Relaxed structures from a DFT study of N on O's site in amorphous In-Zn oxide (In:Zn = 1:3)

They can include metastable forms and reference structures, such as a clean host or a free molecule. Learned potentials proposed many of the starting structures, and made any amorphous part.

A periodic cell (In18NO80Zn54, charge +1), relaxed in r2SCAN:
153
Lattice="12.4634 0 0 0 12.4634 0 0 0 12.4634" pbc="T T T"
Zn 7.486 10.918 0.037
O 10.391 6.977 0.186
Zn 7.79 7.706 0.288
O 3.226 3.713 0.467
Zn 4.294 2.114 0.823
Zn 7.137 4.719 0.752
Zn 11.136 5.021 0.763
Zn 3.884 5.478 0.877
In 10.558 9.104 0.978
O 6.114 11.837 0.984
O 0.625 1.98 1.132
Zn 9.023 2.77 1.207
Zn 2.751 8.216 1.175
Zn 10.006 12.097 1.155
Zn 1.498 3.856 1.314
O 0.131 8.446 1.302
O 4.764 8.766 1.264
Zn 0.719 10.537 1.301
O 8.899 10.366 1.407
In 4.26 11 1.414
O 3.273 0.535 1.592
O 5.802 2.618 1.811
O 5.652 5.631 1.824
Zn 6.697 0.941 1.913
O 8.755 0.997 1.914
O 2.465 6.483 1.941
O 2.415 9.994 1.985
O 11.48 11.027 2.024
O 8.595 4.464 2.052
O 7.897 7.604 2.173
O 11.456 5.671 2.589
In 5.855 7.599 2.689
In 9.354 6.187 2.829
Zn 0.343 1.61 3.032
Zn 5.505 4.063 3.014
O 10.261 8.242 3.036
O 1.311 3.382 3.279
In 12.287 7.698 3.26
In 8.578 9.483 3.424
Zn 3.107 0.569 3.587
O 6.496 9.496 3.639
Zn 3.117 6.474 3.712
O 4.093 11.3 3.661
O 6.718 0.608 3.926
O 11.056 1.032 3.871
Zn 0.064 4.645 3.944
In 8.836 0.727 4.01
O 3.909 4.806 4.102
In 11.58 11.392 4.079
O 1.206 0.134 4.157
O 0.393 9.53 4.248
In 2.493 10.032 4.157
Zn 5.918 11.356 4.262
O 3.458 8.168 4.524
O 9.31 11.181 4.526
Zn 2.743 3.352 4.724
O 6.113 6.949 4.748
O 6.338 3.74 4.755
O 8.944 5.684 4.869
O 0.033 6.454 4.933
O 3.735 1.653 5.105
Zn 5.776 1.885 5.093
Zn 8.143 3.93 5.377
O 11.484 3.907 5.417
Zn 5.275 5.289 5.427
Zn 5.697 8.846 5.363
O 8.922 2.138 5.543
Zn 10.859 2.096 5.544
Zn 10.707 5.622 5.681
Zn 7.802 7.03 5.774
O 8.85 8.697 5.846
O 6.307 10.748 6.045
Zn 0.82 0.459 6.068
O 11.874 11.458 6.174
O 1.862 4.076 6.254
Zn 0.315 9.76 6.292
O 2.273 10.05 6.37
Zn 3.132 8.243 6.54
Zn 0.802 6.789 6.617
In 8.317 10.633 6.656
O 5.894 1.628 7.03
Zn 0.188 3.508 6.992
O 11.99 1.652 7.078
O 4.939 8.608 7.122
O 4.85 5.163 7.308
O 12.205 8.303 7.344
In 3.881 1.053 7.387
O 7.827 3.795 7.432
O 10.387 6.101 7.487
O 8.762 0.015 7.636
Zn 8.412 1.912 7.616
In 10.106 8.152 7.575
O 1.859 0.477 7.703
N 2.408 6.8 7.651
O 7.43 6.793 7.675
Zn 10.768 11.994 7.707
Zn 5.391 10.418 7.787
Zn 5.389 6.901 7.923
In 2.743 4.679 8.023
In 5.821 3.451 8.093
O 10.007 10.155 8.118
Zn 2.271 11.022 8.14
Zn 8.632 5.349 8.255
O 3.75 2.814 8.509
O 4.123 11.648 8.531
O 7.195 10.179 8.584
O 0.397 4.261 8.77
Zn 0.42 1.283 8.947
O 2.346 7.573 8.92
Zn 11.487 5.542 9.094
Zn 7.292 8.293 9.11
Zn 0.57 8.477 9.168
Zn 7.475 12.067 9.223
O 11.43 0.022 9.443
O 1.158 10.277 9.519
O 9.163 7.974 9.606
O 8.746 2.047 9.681
O 5.666 7.505 9.777
O 9.711 5.047 9.86
O 6.136 0.698 9.962
O 12.057 7.103 10.094
O 5.777 3.889 10.168
O 2.77 4.784 10.166
In 9.487 9.937 10.176
Zn 9.806 0.672 10.476
Zn 3.871 3.168 10.549
Zn 4.586 12.212 10.499
Zn 2.942 6.68 10.571
Zn 1.006 4.037 10.669
O 0.787 2.043 10.761
Zn 6.868 2.184 10.8
Zn 5.938 5.738 10.766
Zn 9.203 3.545 10.892
Zn 12.086 11.399 10.937
O 8.525 11.601 10.89
Zn 9.443 6.589 10.98
Zn 2.263 10.041 11.086
O 3.771 1.377 11.399
O 11.079 9.778 11.505
O 4.127 10.519 11.527
In 5.147 8.608 11.579
O 2.095 8.146 11.73
O 7.192 9.148 11.689
O 7.593 6.076 11.789
O 4.448 6.568 11.822
O 10.864 0.341 12.075
In 0.187 7.167 12.055
O 1.219 11.443 12.101
Zn 11.755 2.035 12.154
O 7.724 3.124 12.179
In 1.94 0.931 12.329
O 0.495 5.038 12.357
O 10.471 3.413 12.455

A periodic cell (In18NO80Zn54, charge +1), relaxed in HSE06:
153
Lattice="12.4634 0 0 0 12.4634 0 0 0 12.4634" pbc="T T T"
Zn 7.477 10.903 0.024
O 10.385 7.001 0.179
Zn 7.783 7.708 0.288
O 3.233 3.711 0.475
Zn 7.169 4.745 0.745
Zn 4.283 2.107 0.832
Zn 11.113 5.031 0.77
Zn 3.905 5.475 0.87
In 10.569 9.102 0.975
O 6.114 11.8 1.015
O 0.647 1.98 1.13
Zn 9.012 2.769 1.201
Zn 2.756 8.198 1.171
Zn 10.014 12.102 1.166
Zn 1.507 3.869 1.313
O 0.118 8.43 1.317
O 4.768 8.745 1.276
Zn 0.725 10.528 1.31
O 8.914 10.355 1.382
In 4.256 10.983 1.416
O 3.276 0.509 1.587
O 5.789 2.581 1.831
O 5.668 5.634 1.829
Zn 6.699 0.915 1.932
O 8.759 0.998 1.934
O 2.472 6.459 1.917
O 8.629 4.488 2.032
O 2.421 9.976 1.985
O 11.484 11.026 2.035
O 7.897 7.604 2.171
O 11.429 5.695 2.599
In 5.869 7.596 2.693
In 9.339 6.2 2.846
Zn 0.343 1.626 3.03
Zn 5.514 4.052 3.004
O 10.238 8.258 3.038
O 1.291 3.404 3.28
In 12.248 7.717 3.274
In 8.575 9.517 3.38
Zn 3.099 0.532 3.595
O 6.515 9.493 3.629
Zn 3.092 6.435 3.691
O 4.082 11.265 3.666
O 6.729 0.597 3.946
O 11.049 1.034 3.871
Zn 0.038 4.658 3.944
In 8.838 0.72 4.021
O 3.912 4.788 4.097
In 2.499 9.982 4.149
In 11.587 11.408 4.077
O 1.191 0.158 4.153
O 0.392 9.538 4.235
Zn 5.915 11.348 4.254
O 3.413 8.122 4.517
O 9.315 11.177 4.504
Zn 2.734 3.348 4.725
O 6.125 6.961 4.746
O 6.34 3.739 4.753
O 8.941 5.684 4.871
O 0.024 6.473 4.929
O 3.732 1.641 5.105
Zn 5.773 1.884 5.095
Zn 8.138 3.919 5.385
O 11.48 3.92 5.43
Zn 5.276 5.293 5.409
Zn 5.742 8.85 5.371
O 8.926 2.13 5.542
Zn 10.861 2.109 5.535
Zn 10.7 5.632 5.688
Zn 7.816 7.032 5.791
O 8.857 8.702 5.895
O 6.327 10.739 6.032
Zn 0.81 0.46 6.071
O 11.868 11.459 6.162
O 1.864 4.055 6.268
Zn 0.317 9.765 6.277
O 2.272 10.04 6.351
Zn 3.14 8.228 6.53
Zn 0.779 6.801 6.626
In 8.316 10.626 6.672
O 5.878 1.647 7.038
Zn 0.183 3.509 7.003
O 11.984 1.653 7.078
O 4.938 8.611 7.106
O 4.851 5.177 7.296
O 12.197 8.319 7.346
In 3.873 1.072 7.377
O 7.822 3.795 7.436
O 10.387 6.122 7.491
O 8.761 0.005 7.631
Zn 8.41 1.907 7.623
In 10.108 8.164 7.589
O 1.867 0.482 7.694
N 2.393 6.796 7.652
O 7.434 6.798 7.69
Zn 10.77 11.996 7.706
Zn 5.389 10.422 7.766
Zn 5.405 6.915 7.92
In 2.746 4.693 8.009
In 5.812 3.473 8.07
O 10.014 10.16 8.128
Zn 2.291 11.027 8.122
Zn 8.636 5.349 8.253
O 3.751 2.829 8.487
O 4.135 11.672 8.509
O 7.186 10.181 8.569
O 0.375 4.275 8.773
Zn 0.422 1.272 8.948
O 2.339 7.545 8.905
Zn 11.478 5.564 9.108
Zn 7.291 8.311 9.137
Zn 0.586 8.481 9.165
Zn 7.48 12.042 9.235
O 11.433 0.014 9.448
O 1.195 10.275 9.508
O 9.167 8.002 9.614
O 8.753 2.047 9.687
O 5.656 7.517 9.777
O 9.705 5.054 9.865
O 6.162 0.666 10.011
O 5.78 3.891 10.141
O 2.765 4.775 10.149
O 12.058 7.123 10.109
In 9.548 9.944 10.173
Zn 9.804 0.658 10.472
Zn 3.873 3.159 10.521
Zn 4.58 12.211 10.493
Zn 2.931 6.67 10.567
Zn 1.004 4.035 10.659
O 0.791 2.037 10.765
Zn 6.878 2.201 10.777
Zn 5.938 5.748 10.752
Zn 9.212 3.546 10.898
O 8.547 11.569 10.884
Zn 9.441 6.6 10.972
Zn 12.083 11.436 10.977
Zn 2.254 10.036 11.096
O 3.759 1.375 11.393
O 11.099 9.793 11.522
O 4.124 10.502 11.533
In 5.133 8.601 11.587
O 2.08 8.134 11.732
O 7.156 9.137 11.696
O 7.591 6.09 11.774
O 4.446 6.572 11.81
O 10.858 0.358 12.082
In 0.182 7.163 12.064
O 1.226 11.451 12.115
Zn 11.769 2.042 12.168
O 7.721 3.135 12.178
In 1.948 0.931 12.333
O 0.474 5.045 12.356
O 10.474 3.409 12.459

A periodic cell (In18O81Zn54), relaxed in r2SCAN:
153
Lattice="12.4634 0 0 0 12.4634 0 0 0 12.4634" pbc="T T T"
O 0.526 5.052 0.017
O 10.469 7.004 0.154
Zn 7.702 7.766 0.384
O 3.273 3.773 0.5
Zn 4.318 2.126 0.817
Zn 7.323 4.746 0.761
Zn 11.001 5.051 0.901
O 6.195 11.901 0.907
Zn 4.171 5.371 1.029
In 10.553 9.131 0.994
O 0.663 1.916 1.125
Zn 9.13 2.757 1.197
Zn 2.938 8.309 1.225
O 4.936 8.959 1.175
Zn 9.968 12.116 1.223
Zn 1.505 3.787 1.306
Zn 0.738 10.469 1.324
O 0.142 8.456 1.393
O 8.884 10.405 1.394
In 4.352 11.058 1.407
O 3.285 0.547 1.567
O 8.989 4.608 1.837
Zn 6.747 0.929 1.945
O 5.771 2.545 1.905
O 5.941 5.476 1.899
O 8.786 1.053 1.992
O 2.466 10.043 1.984
O 11.506 11.087 1.996
O 3.567 6.83 2.197
O 7.789 7.602 2.255
O 11.433 5.761 2.71
In 5.665 7.535 2.687
Zn 0.334 1.628 3.046
In 9.327 6.282 2.976
O 10.177 8.341 2.953
Zn 5.509 4.002 3.099
O 1.307 3.363 3.267
In 12.178 7.759 3.44
In 8.455 9.488 3.434
Zn 3.089 0.601 3.581
O 6.376 9.497 3.645
O 4.097 11.375 3.632
O 11.048 1.078 3.901
Zn 0.18 4.771 3.948
O 6.735 0.604 3.986
Zn 3.008 6.497 3.996
In 8.841 0.75 4.096
O 3.888 4.752 4.098
In 11.556 11.42 4.072
O 1.204 0.194 4.183
In 2.508 10.09 4.161
O 0.394 9.655 4.268
Zn 5.903 11.347 4.274
O 1.151 6.47 4.391
O 9.3 11.194 4.508
Zn 2.722 3.346 4.738
O 3.52 8.322 4.7
O 5.972 6.946 4.783
O 6.258 3.706 4.882
O 8.734 5.621 4.903
O 3.711 1.634 5.159
Zn 5.743 1.833 5.152
O 11.27 7.23 5.324
Zn 5.452 8.847 5.345
O 11.575 3.994 5.408
Zn 10.892 2.183 5.544
Zn 8.038 3.901 5.523
Zn 5.17 5.29 5.46
O 8.949 2.17 5.632
Zn 10.492 5.492 5.748
O 8.651 8.725 5.683
Zn 7.644 7.041 5.784
Zn 0.803 0.502 6.094
O 6.204 10.748 6.067
Zn 0.591 6.931 6.23
O 11.834 11.549 6.175
O 1.882 4 6.318
Zn 0.355 9.908 6.333
O 2.291 10.209 6.345
Zn 2.992 8.355 6.674
In 8.211 10.599 6.657
Zn 0.183 3.527 7.042
O 5.871 1.693 7.109
O 11.959 1.695 7.127
In 10.28 8.153 7.053
O 4.807 8.643 7.228
In 3.829 1.144 7.409
O 4.697 5.273 7.361
O 12.335 8.45 7.407
O 7.779 3.83 7.548
O 10.311 6.111 7.573
O 2.064 6.883 7.562
O 8.718 12.456 7.648
Zn 8.345 1.906 7.681
O 7.355 6.798 7.695
Zn 10.694 11.969 7.697
O 1.825 0.476 7.755
Zn 5.34 10.437 7.821
O 9.961 10.057 7.921
In 2.618 4.825 8.046
Zn 5.379 6.972 7.964
In 5.745 3.556 8.102
Zn 2.374 11.064 8.148
Zn 8.604 5.432 8.341
O 3.692 2.909 8.536
O 4.18 11.785 8.549
O 7.145 10.147 8.581
O 0.404 4.321 8.791
Zn 0.38 1.256 8.969
Zn 0.988 8.074 8.958
Zn 11.449 5.623 9.109
Zn 7.364 8.284 9.166
O 1.797 9.74 9.341
Zn 7.48 11.977 9.264
O 11.448 12.354 9.461
O 9.211 7.914 9.616
O 8.785 2.049 9.693
O 5.677 7.523 9.817
O 9.724 5.062 9.924
In 9.683 9.84 10.028
O 6.244 0.652 10.097
O 0.052 6.897 10.111
O 5.773 3.905 10.203
O 2.734 4.858 10.191
Zn 9.788 0.627 10.445
Zn 3.849 3.21 10.544
Zn 4.617 12.254 10.513
Zn 0.917 4.109 10.706
O 0.795 2.052 10.752
Zn 6.901 2.227 10.812
Zn 5.989 5.757 10.795
O 8.668 11.472 10.803
Zn 9.281 3.522 10.901
Zn 9.39 6.607 11.038
Zn 2.905 6.464 11.103
Zn 2.312 9.989 11.122
Zn 11.942 11.479 11.171
O 3.777 1.427 11.396
In 5.19 8.676 11.545
O 11.167 9.711 11.505
O 4.147 10.591 11.528
O 7.242 9.145 11.649
O 7.615 6.14 11.823
O 2.164 8.069 11.867
O 4.61 6.56 11.962
O 1.218 11.389 12.046
O 10.799 0.385 12.112
In 0.14 7.204 12.128
Zn 11.804 2.031 12.151
O 7.789 3.122 12.211
In 1.969 0.878 12.311
O 10.558 3.408 12.423
Zn 7.539 10.916 12.423

A periodic cell (In18NO80Zn54, net moment 1 μB), relaxed in r2SCAN:
153
Lattice="12.4634 0 0 0 12.4634 0 0 0 12.4634" pbc="T T T"
O 10.482 3.39 0.019
O 10.486 6.979 0.175
O 3.331 3.675 0.365
Zn 7.694 7.789 0.417
Zn 4.329 2.028 0.831
Zn 7.236 4.819 0.812
Zn 10.966 5.029 0.904
Zn 4.088 5.383 0.92
In 10.57 9.103 0.955
O 6.18 11.849 0.972
O 0.705 1.96 1.1
Zn 9.031 2.771 1.238
Zn 2.868 8.179 1.215
O 4.839 8.793 1.197
Zn 9.983 12.121 1.231
Zn 1.592 3.893 1.273
Zn 0.763 10.454 1.267
O 0.137 8.459 1.368
O 8.926 10.396 1.378
In 4.329 10.982 1.381
O 3.263 0.474 1.558
O 2.599 6.371 1.72
O 5.764 2.541 1.913
O 8.859 4.602 1.913
O 5.762 5.603 1.925
O 2.472 9.97 1.913
Zn 6.723 0.901 1.99
O 8.763 1.034 1.992
O 11.555 11.107 1.971
O 7.815 7.6 2.28
O 11.417 5.749 2.703
In 5.725 7.643 2.812
Zn 0.353 1.697 3.003
In 9.332 6.281 2.992
O 10.217 8.336 2.953
Zn 5.474 4.023 3.068
O 1.355 3.416 3.229
In 12.21 7.765 3.421
In 8.537 9.523 3.446
Zn 3.062 0.507 3.567
Zn 2.96 6.411 3.64
O 4.094 11.294 3.619
O 6.475 9.539 3.654
O 11.055 1.139 3.863
Zn 0.219 4.811 3.89
O 6.755 0.593 4.014
O 3.869 8.169 4.04
In 11.645 11.476 4.033
In 8.863 0.769 4.105
O 3.882 4.773 4.097
In 2.633 9.862 4.108
O 1.162 0.278 4.169
O 0.488 9.651 4.221
Zn 5.902 11.343 4.272
O 1.189 6.503 4.366
O 9.362 11.226 4.506
Zn 2.737 3.323 4.705
O 6.275 3.729 4.828
O 8.829 5.625 4.943
O 6.079 6.94 4.874
O 3.74 1.595 5.058
Zn 5.743 1.857 5.124
O 11.709 4.048 5.435
O 11.371 7.284 5.374
Zn 5.433 8.808 5.373
Zn 10.916 2.269 5.482
Zn 8.03 3.929 5.519
Zn 5.18 5.303 5.454
O 8.983 2.218 5.62
O 8.722 8.75 5.693
Zn 10.584 5.527 5.78
Zn 7.747 7.055 5.821
Zn 0.751 0.571 6.067
O 6.207 10.693 6.055
O 11.879 11.522 6.144
Zn 0.655 6.94 6.224
Zn 0.432 9.891 6.247
O 2.394 10.045 6.288
O 2.067 3.44 6.496
In 8.22 10.617 6.652
O 5.775 1.731 7.069
O 11.859 1.669 7.131
Zn 0.228 3.47 7.06
In 10.324 8.196 7.077
O 4.772 8.637 7.221
In 3.713 1.288 7.337
O 4.734 5.221 7.36
Zn 2.889 8.456 7.435
N 2.078 6.699 7.476
O 12.359 8.563 7.482
O 8.724 0.028 7.63
O 7.8 3.834 7.552
O 10.326 6.15 7.593
O 1.767 0.471 7.73
Zn 8.474 1.96 7.698
O 7.384 6.817 7.713
Zn 10.714 11.991 7.651
Zn 5.345 10.48 7.802
Zn 5.408 6.941 7.923
O 9.954 10.095 7.929
Zn 2.401 11.124 8.03
In 2.656 4.692 8.078
In 5.771 3.516 8.158
Zn 8.617 5.441 8.35
O 4.168 11.841 8.485
O 7.144 10.184 8.579
O 3.736 2.882 8.698
O 0.359 4.276 8.796
Zn 0.321 1.246 8.971
Zn 11.447 5.601 9.12
O 2.098 9.575 9.148
Zn 0.656 8.323 9.204
Zn 7.364 8.311 9.15
Zn 7.491 12.029 9.244
O 11.42 12.328 9.456
O 9.201 7.955 9.646
O 8.808 2.081 9.716
O 5.683 7.537 9.779
O 9.71 5.082 9.947
In 9.648 9.894 10.027
O 6.251 0.678 10.094
O 5.796 3.928 10.236
O 2.683 4.848 10.222
O 12.403 6.935 10.174
Zn 4.604 12.27 10.442
Zn 9.791 0.651 10.466
O 0.755 2.01 10.746
Zn 3.861 3.249 10.7
Zn 0.907 4.039 10.69
Zn 6.022 5.781 10.765
O 8.641 11.514 10.822
Zn 6.878 2.237 10.856
Zn 9.229 3.563 10.946
Zn 2.892 6.508 11.003
Zn 2.372 9.981 11.035
Zn 9.401 6.642 11.053
Zn 11.924 11.511 11.194
O 3.784 1.353 11.403
In 5.186 8.639 11.544
O 11.16 9.737 11.467
O 4.191 10.562 11.503
O 2.135 8.105 11.739
O 7.213 9.161 11.691
O 7.61 6.167 11.855
O 4.591 6.552 11.885
O 1.249 11.352 11.949
O 10.81 0.41 12.125
Zn 11.793 2.077 12.194
O 7.724 3.18 12.243
In 0.219 7.085 12.222
In 1.963 0.864 12.293
O 0.448 4.956 12.435
Zn 7.539 10.934 12.44

A periodic cell (In18NO80Zn54, net moment 1 μB), relaxed in HSE06:
153
Lattice="12.4634 0 0 0 12.4634 0 0 0 12.4634" pbc="T T T"
O 10.493 3.392 0.01
O 10.487 6.987 0.178
O 3.335 3.68 0.37
Zn 7.674 7.779 0.427
Zn 4.309 2.033 0.848
Zn 7.255 4.817 0.819
Zn 10.966 5.032 0.906
Zn 4.098 5.388 0.934
In 10.579 9.099 0.955
O 6.176 11.829 0.999
O 0.719 1.96 1.097
Zn 9.036 2.77 1.221
Zn 2.875 8.17 1.205
O 4.843 8.783 1.208
Zn 9.991 12.119 1.238
Zn 1.596 3.906 1.27
Zn 0.768 10.448 1.271
O 0.13 8.453 1.363
O 8.944 10.382 1.366
In 4.327 10.974 1.389
O 3.264 0.462 1.56
O 2.605 6.367 1.723
O 5.755 2.525 1.927
O 8.879 4.604 1.915
O 5.773 5.606 1.936
O 2.48 9.963 1.912
Zn 6.728 0.894 2.004
O 8.77 1.038 2.003
O 11.566 11.114 1.979
O 7.82 7.591 2.288
O 11.406 5.758 2.708
In 5.74 7.649 2.821
O 10.215 8.337 2.945
Zn 0.359 1.708 3.004
In 9.333 6.282 2.991
Zn 5.487 4.021 3.072
O 1.345 3.43 3.231
In 12.203 7.768 3.411
In 8.553 9.531 3.435
Zn 3.067 0.489 3.588
Zn 2.955 6.405 3.637
O 6.503 9.536 3.643
O 4.094 11.278 3.624
O 11.059 1.145 3.869
Zn 0.207 4.819 3.903
O 6.77 0.582 4.029
O 3.875 8.169 4.036
In 11.65 11.492 4.028
In 8.872 0.76 4.104
O 3.887 4.773 4.095
In 2.638 9.846 4.096
O 1.162 0.287 4.168
O 0.5 9.653 4.2
Zn 5.914 11.328 4.263
O 1.182 6.519 4.354
O 9.389 11.228 4.462
Zn 2.738 3.328 4.71
O 6.274 3.726 4.836
O 8.82 5.631 4.935
O 6.082 6.952 4.878
O 3.742 1.592 5.087
Zn 5.751 1.852 5.135
O 11.68 4.063 5.44
Zn 5.182 5.308 5.445
O 11.369 7.291 5.355
Zn 5.421 8.803 5.374
Zn 10.909 2.276 5.486
Zn 8.031 3.924 5.518
O 8.977 2.203 5.615
O 8.73 8.768 5.697
Zn 10.567 5.548 5.78
Zn 7.751 7.065 5.824
O 6.212 10.671 6.048
Zn 0.751 0.576 6.07
O 11.876 11.524 6.135
Zn 0.664 6.948 6.21
Zn 0.445 9.904 6.215
O 2.399 10.052 6.274
O 2.039 3.514 6.479
In 8.2 10.591 6.685
In 10.347 8.215 7.029
O 5.796 1.737 7.088
O 11.877 1.684 7.123
Zn 0.215 3.494 7.062
O 4.758 8.634 7.224
In 3.747 1.27 7.35
O 4.737 5.227 7.355
Zn 2.876 8.478 7.45
O 12.373 8.567 7.445
N 2.088 6.7 7.479
O 7.798 3.837 7.55
O 10.319 6.195 7.588
O 8.721 12.462 7.625
O 1.79 0.484 7.72
Zn 8.451 1.943 7.69
O 7.38 6.832 7.717
Zn 10.71 11.96 7.652
Zn 5.339 10.466 7.792
Zn 5.41 6.949 7.925
O 9.953 10.066 7.947
Zn 2.412 11.134 8.017
In 5.769 3.537 8.138
In 2.661 4.697 8.067
Zn 8.618 5.454 8.34
O 4.179 11.842 8.482
O 7.131 10.175 8.579
O 3.742 2.886 8.662
O 0.337 4.3 8.798
Zn 0.325 1.242 8.963
Zn 11.434 5.629 9.12
O 2.073 9.6 9.149
Zn 7.35 8.31 9.176
Zn 0.621 8.36 9.193
Zn 7.494 12.004 9.263
O 11.427 12.319 9.448
O 8.803 2.063 9.712
O 9.165 7.962 9.709
O 5.663 7.535 9.789
O 9.701 5.082 9.94
In 9.671 9.873 10.04
O 6.268 0.64 10.145
O 5.796 3.922 10.213
O 2.682 4.836 10.203
O 12.382 6.973 10.172
Zn 9.79 0.625 10.454
Zn 4.604 12.264 10.458
O 0.754 2.006 10.745
Zn 3.86 3.236 10.677
Zn 0.903 4.036 10.676
Zn 6.888 2.243 10.831
Zn 6.013 5.778 10.771
O 8.657 11.48 10.819
Zn 9.242 3.55 10.935
Zn 2.888 6.488 11.007
Zn 2.363 9.975 11.042
Zn 9.388 6.62 11.07
Zn 11.925 11.524 11.205
O 3.767 1.352 11.399
O 11.171 9.744 11.475
O 4.183 10.54 11.509
In 5.172 8.629 11.557
O 2.123 8.092 11.734
O 7.176 9.152 11.715
O 7.595 6.162 11.864
O 4.581 6.553 11.887
O 1.251 11.364 11.954
O 10.802 0.415 12.124
Zn 11.801 2.071 12.201
O 7.731 3.178 12.235
In 0.205 7.093 12.21
In 1.965 0.864 12.299
O 0.448 4.977 12.426
Zn 7.533 10.917 12.45

A periodic cell (In18NO80Zn54, charge -1), relaxed in r2SCAN:
153
Lattice="12.4634 0 0 0 12.4634 0 0 0 12.4634" pbc="T T T"
O 10.484 3.45 0.067
O 10.482 6.969 0.202
O 3.313 3.674 0.349
Zn 7.627 7.802 0.414
Zn 4.332 2.047 0.807
Zn 7.192 4.779 0.831
Zn 11.128 5.063 0.877
Zn 4.065 5.382 0.911
In 10.554 9.09 0.992
O 6.185 11.844 0.97
O 0.69 2 1.104
Zn 2.835 8.155 1.23
O 4.811 8.775 1.206
Zn 9.966 12.108 1.222
Zn 9.038 2.796 1.272
Zn 1.599 3.94 1.283
Zn 0.744 10.451 1.284
O 0.135 8.449 1.38
O 8.907 10.381 1.38
In 4.317 10.987 1.352
O 3.269 0.5 1.554
O 2.597 6.348 1.758
O 5.77 2.56 1.884
O 5.722 5.605 1.928
O 2.464 9.968 1.905
Zn 6.727 0.916 1.962
O 8.767 1.031 1.981
O 11.533 11.105 1.981
O 8.663 4.503 2.094
O 7.81 7.593 2.272
O 11.396 5.705 2.71
In 5.712 7.629 2.804
Zn 0.355 1.714 3.007
In 9.313 6.234 2.968
O 10.21 8.307 2.967
Zn 5.495 4.019 3.077
O 1.363 3.427 3.236
In 12.213 7.745 3.43
In 8.54 9.507 3.459
Zn 3.073 0.52 3.566
O 6.472 9.543 3.642
O 4.103 11.305 3.586
Zn 2.96 6.395 3.671
O 11.061 1.145 3.867
Zn 0.212 4.799 3.931
O 6.757 0.617 3.99
In 11.645 11.479 4.038
In 8.866 0.776 4.09
O 3.898 4.763 4.116
O 3.868 8.16 4.061
In 2.642 9.867 4.075
O 1.172 0.291 4.164
O 0.491 9.654 4.206
Zn 5.909 11.364 4.237
O 1.184 6.482 4.375
O 9.366 11.233 4.494
Zn 2.74 3.325 4.723
O 6.285 3.717 4.838
O 6.115 6.94 4.853
O 8.835 5.633 4.956
O 3.747 1.592 5.079
Zn 5.754 1.85 5.144
Zn 5.516 8.834 5.336
Zn 5.211 5.315 5.446
O 11.371 7.25 5.357
Zn 10.92 2.245 5.509
Zn 8.05 3.928 5.503
O 11.693 4.029 5.46
O 8.983 2.205 5.623
O 8.714 8.771 5.674
Zn 10.579 5.515 5.81
Zn 7.766 7.055 5.842
O 6.224 10.763 6.032
Zn 0.779 0.565 6.072
O 11.894 11.528 6.138
Zn 0.479 9.902 6.246
O 2.451 10.041 6.239
Zn 0.661 6.931 6.263
O 2.042 3.484 6.494
In 8.214 10.631 6.664
In 10.358 8.22 7.022
O 5.808 1.713 7.089
O 11.879 1.651 7.144
Zn 0.223 3.479 7.101
Zn 2.988 8.295 7.055
O 4.846 8.649 7.157
In 3.732 1.262 7.359
O 4.796 5.24 7.35
O 7.815 3.84 7.549
O 12.341 8.617 7.455
O 10.299 6.188 7.601
N 2.017 6.77 7.612
Zn 10.729 11.985 7.645
O 8.741 0.031 7.652
O 1.786 0.433 7.733
Zn 8.456 1.955 7.705
O 7.408 6.868 7.736
Zn 5.329 10.492 7.765
Zn 5.44 6.968 7.93
O 9.939 10.092 7.921
In 2.688 4.797 8.007
In 5.783 3.524 8.144
Zn 2.411 11.052 8.059
Zn 8.601 5.465 8.36
O 4.178 11.843 8.489
O 3.744 2.912 8.645
O 7.111 10.19 8.559
O 0.243 4.248 8.836
Zn 1.012 7.962 8.927
Zn 0.332 1.221 8.973
Zn 11.411 5.645 9.139
Zn 7.361 8.367 9.235
O 2.024 9.619 9.208
Zn 7.509 11.979 9.275
O 11.414 12.3 9.47
O 8.805 2.079 9.731
O 5.673 7.538 9.787
O 9.166 7.981 9.757
O 9.669 5.094 9.964
In 9.814 9.875 10.017
O 12.347 7.007 10.13
O 6.284 0.615 10.169
O 5.8 3.914 10.232
O 2.67 4.832 10.178
Zn 9.777 0.629 10.459
Zn 4.598 12.252 10.451
Zn 3.843 3.248 10.649
Zn 0.893 4.049 10.664
O 0.739 2.002 10.752
Zn 6.884 2.227 10.85
Zn 6.007 5.776 10.769
O 8.693 11.445 10.816
Zn 9.229 3.568 10.964
Zn 2.85 6.495 10.964
Zn 2.298 10 11.031
Zn 9.366 6.625 11.105
Zn 11.942 11.543 11.229
O 3.776 1.364 11.378
In 5.096 8.628 11.54
O 11.219 9.747 11.547
O 4.144 10.572 11.531
O 7.117 9.16 11.695
O 2.157 8.102 11.756
O 7.574 6.147 11.897
O 4.551 6.53 11.862
O 1.244 11.391 12.008
O 10.793 0.437 12.132
In 0.185 7.195 12.128
Zn 11.772 2.105 12.2
O 7.737 3.164 12.245
In 1.958 0.902 12.303
O 0.493 5.02 12.405
Zn 7.532 10.92 12.415
